Relaxed crystal structures

SrW2O6 (C2/m), relaxed in HSE06:
{"group": "C2/m", "cell": {"a": 5.074, "b": 8.807, "c": 5.65, "beta": 94.23}, "sites": [["Sr", "2a", 0, 0, 0], ["W", "4h", 0, 0.3556, 0.5], ["O", "4i", 0.3675, 0, 0.7265], ["O", "8j", 0.1896, 0.1852, 0.3119]]}

SrW2O6 (Pnma), relaxed in HSE06:
{"group": "Pnma", "cell": {"a": 11.123, "b": 7.605, "c": 5.607}, "sites": [["Sr", "4c", 0.4466, 0.25, 0.0324], ["W", "8d", 0.3614, 0.5017, 0.542], ["O", "8d", 0.268, 0.4747, 0.8225], ["O", "8d", 0.5161, 0.4767, 0.7249], ["O", "4c", 0.6338, 0.25, 0.4105], ["O", "4c", 0.3624, 0.25, 0.4943]]}

Sr3Al2O6 (R-3), relaxed in HSE06:
{"group": "R-3", "cell": {"a": 11.231, "c": 13.916}, "sites": [["Sr", "3a", 0, 0, 0], ["Sr", "6c", 0, 0, 0.2446], ["Sr", "9e", 0.5, 0, 0], ["Sr", "9d", 0.5, 0, 0.5], ["Al", "18f", 0.1593, 0.8529, 0.5618], ["O", "18f", 0.2649, 0.0149, 0.5096], ["O", "18f", 0.1066, 0.8791, 0.6744], ["O", "18f", 0.2579, 0.7749, 0.5424]]}

Ba3Sr4O7 (Immm), relaxed in HSE06:
{"group": "Immm", "cell": {"a": 3.758, "b": 5.328, "c": 26.421}, "sites": [["Ba", "2a", 0, 0, 0], ["Ba", "4i", 0, 0, 0.1449], ["Sr", "4i", 0, 0, 0.2849], ["Sr", "4i", 0, 0, 0.4282], ["O", "2d", 0.5, 0, 0.5], ["O", "4j", 0.5, 0, 0.0734], ["O", "4j", 0.5, 0, 0.2217], ["O", "4j", 0.5, 0, 0.3595]]}

Ba3Sr4O7 (R-3m), relaxed in HSE06:
{"group": "R-3m", "cell": {"a": 3.752, "c": 64.701}, "sites": [["Ba", "3a", 0, 0, 0], ["Ba", "6c", 0, 0, 0.4294], ["Sr", "6c", 0, 0, 0.2853], ["Sr", "6c", 0, 0, 0.1441], ["O", "3b", 0, 0, 0.5], ["O", "6c", 0, 0, 0.3588], ["O", "6c", 0, 0, 0.0706], ["O", "6c", 0, 0, 0.2118]]}
